Relaxed structures: Fm-3m YSb(100) on Fm-3m KCl(100)

5 cells of YSb(100) on 5 of KCl(100), with [03-1] along [01-3]; the film is strained by +0.8% and +0.8% in the plane and +0.0% along its normal. The learned potential PET-MAD placed the film on the substrate, for up to three pairs of terminations. DFT then relaxed up to 6 Å on each side of the interface, with the rest of the substrate held and the rest of the film rigid, and the same atoms of each slab alone.

The interface (30 Cl, 30 K, 20 Sb and 20 Y atoms), relaxed in r2SCAN+rVV10:
100
Lattice="4.4126 8.8252 0 -8.8252 4.4126 0 0 0 43.2" pbc="T T F"
Cl -0.002 0.002 7.294
K -2.207 2.208 7.32
Cl -4.415 4.414 7.294
Cl -0.002 4.414 7.294
K -6.62 6.621 7.32
K -2.207 6.621 7.32
K 2.205 6.621 7.32
Cl -4.415 8.827 7.294
Cl -0.002 8.827 7.294
K -2.207 11.033 7.32
Cl -2.204 2.209 10.412
K -8.818 4.418 10.412
K -4.405 4.418 10.412
K 0.007 4.418 10.412
Cl -6.617 6.622 10.412
Cl -2.204 6.622 10.412
Cl 2.209 6.622 10.412
K -4.405 8.83 10.412
K 0.007 8.83 10.412
Cl -2.204 11.035 10.412
Cl 0 0 13.536
K -2.206 2.206 13.536
Cl -4.413 4.413 13.536
Cl 0 4.413 13.536
K -6.619 6.619 13.536
K -2.206 6.619 13.536
K 2.206 6.619 13.536
Cl -4.413 8.825 13.536
Cl 0 8.825 13.536
K -2.206 11.031 13.536
K 0 0 16.657
Cl -2.206 2.206 16.657
K -4.413 4.413 16.657
K 0 4.413 16.657
Cl -6.619 6.619 16.657
Cl -2.206 6.619 16.657
Cl 2.206 6.619 16.657
K -4.413 8.825 16.657
K 0 8.825 16.657
Cl -2.206 11.031 16.657
K -2.185 6.625 19.71
K -2.24 11.006 19.708
K -2.249 2.204 19.805
Cl -4.417 4.401 19.78
K -6.585 6.599 19.807
K 2.202 6.609 19.777
Cl -4.452 8.793 19.755
Cl 0.029 8.835 19.756
Cl -0.01 0.069 19.884
Cl 0 4.324 19.884
Cl -2.227 6.629 22.668
Cl -2.205 10.986 22.662
Cl 2.199 6.598 22.799
K -4.414 4.383 22.912
K -0.03 8.749 22.923
K -4.4 8.862 22.923
K -8.756 4.383 23.042
K -0.089 4.412 23.04
Cl -2.449 2.248 23.584
Cl -6.374 6.515 23.59
Y -3.043 2.573 26.435
Sb -2.628 5.689 26.406
Y -5.774 6.163 26.434
Sb -1.774 11.871 26.405
Sb 0.004 2.16 26.51
Sb 0.88 8.308 26.479
Sb -5.283 9.252 26.482
Y -2.201 8.779 26.719
Y 0.447 5.264 26.787
Y -4.849 12.295 26.785
Y 0.005 2.159 29.609
Sb -3.081 2.6 29.613
Y -2.677 5.669 29.576
Sb -5.734 6.131 29.613
Y 0.886 8.366 29.611
Y -5.287 9.191 29.612
Y -1.725 11.888 29.576
Sb 0.44 5.255 29.727
Sb -2.201 8.778 29.696
Sb -4.842 12.302 29.726
Sb 0.003 2.158 32.691
Sb -2.644 5.688 32.691
Sb 0.886 8.335 32.691
Sb -5.292 9.218 32.691
Sb -1.762 11.865 32.691
Y -3.085 2.596 32.769
Y 0.445 5.244 32.769
Y -5.733 6.127 32.769
Y -2.203 8.774 32.769
Y -4.85 12.304 32.769
Y 0 2.156 35.675
Y -2.648 5.686 35.675
Y 0.882 8.334 35.675
Y -5.295 9.216 35.675
Y -1.765 11.864 35.675
Sb -3.086 2.599 35.917
Sb 0.444 5.246 35.917
Sb -5.734 6.129 35.917
Sb -2.204 8.776 35.917
Sb -4.851 12.306 35.917

The strained slab of Fm-3m YSb(100) alone (20 Sb and 20 Y atoms), relaxed in r2SCAN+rVV10:
40
Lattice="4.4126 8.8252 0 -8.8252 4.4126 0 0 0 23.04" pbc="T T F"
Sb 0.008 2.147 6.786
Sb -2.64 5.677 6.787
Sb 0.89 8.325 6.787
Sb -5.287 9.207 6.787
Sb -1.757 11.855 6.787
Y -3.081 2.588 7.017
Y 0.449 5.236 7.018
Y -5.729 6.118 7.017
Y -2.199 8.765 7.018
Y -4.846 12.295 7.018
Y 0.006 2.144 9.933
Y -2.642 5.674 9.933
Y 0.888 8.321 9.933
Y -5.289 9.204 9.933
Y -1.759 11.852 9.933
Sb -3.083 2.585 10.019
Sb 0.447 5.233 10.019
Sb -5.731 6.115 10.019
Sb -2.2 8.763 10.019
Sb -4.848 12.293 10.019
Sb 0.002 2.141 13.027
Sb -2.646 5.671 13.027
Sb 0.884 8.318 13.027
Sb -5.293 9.201 13.027
Sb -1.763 11.848 13.027
Y -3.087 2.58 13.104
Y 0.444 5.227 13.104
Y -5.734 6.11 13.104
Y -2.204 8.757 13.104
Y -4.852 12.287 13.104
Y -0.002 2.139 16.01
Y -2.649 5.67 16.01
Y 0.881 8.317 16.01
Y -5.297 9.2 16.01
Y -1.767 11.847 16.01
Sb -3.088 2.582 16.252
Sb 0.443 5.229 16.252
Sb -5.735 6.112 16.252
Sb -2.205 8.759 16.252
Sb -4.853 12.289 16.252
